Relaxed crystal structures

FeCo2Rh (Fm-3m), relaxed in r2SCAN:
{"group": "Fm-3m", "cell": {"a": 5.805}, "sites": [["Co", "8c", 0.25, 0.25, 0.25], ["Fe", "4a", 0, 0, 0], ["Rh", "4b", 0.5, 0.5, 0.5]]}

FeCo2Pd (Fm-3m), relaxed in r2SCAN:
{"group": "Fm-3m", "cell": {"a": 5.843}, "sites": [["Co", "8c", 0.25, 0.25, 0.25], ["Fe", "4a", 0, 0, 0], ["Pd", "4b", 0.5, 0.5, 0.5]]}

FeCo2Ir (Fm-3m), relaxed in r2SCAN:
{"group": "Fm-3m", "cell": {"a": 5.83}, "sites": [["Co", "8c", 0.25, 0.25, 0.25], ["Fe", "4a", 0, 0, 0], ["Ir", "4b", 0.5, 0.5, 0.5]]}

FeCo3 (P4/mmm), relaxed in r2SCAN:
{"group": "P4/mmm", "cell": {"a": 2.814, "c": 5.653}, "sites": [["Fe", "1a", 0, 0, 0], ["Co", "2h", 0.5, 0.5, 0.251], ["Co", "1b", 0, 0, 0.5]]}

FeCo3 (P4/mmm), relaxed in r2SCAN:
{"group": "P4/mmm", "cell": {"a": 2.821, "c": 11.247}, "sites": [["Co", "1a", 0, 0, 0], ["Fe", "2h", 0.5, 0.5, 0.127], ["Co", "2g", 0, 0, 0.2515], ["Co", "2h", 0.5, 0.5, 0.3782], ["Co", "1b", 0, 0, 0.5]]}
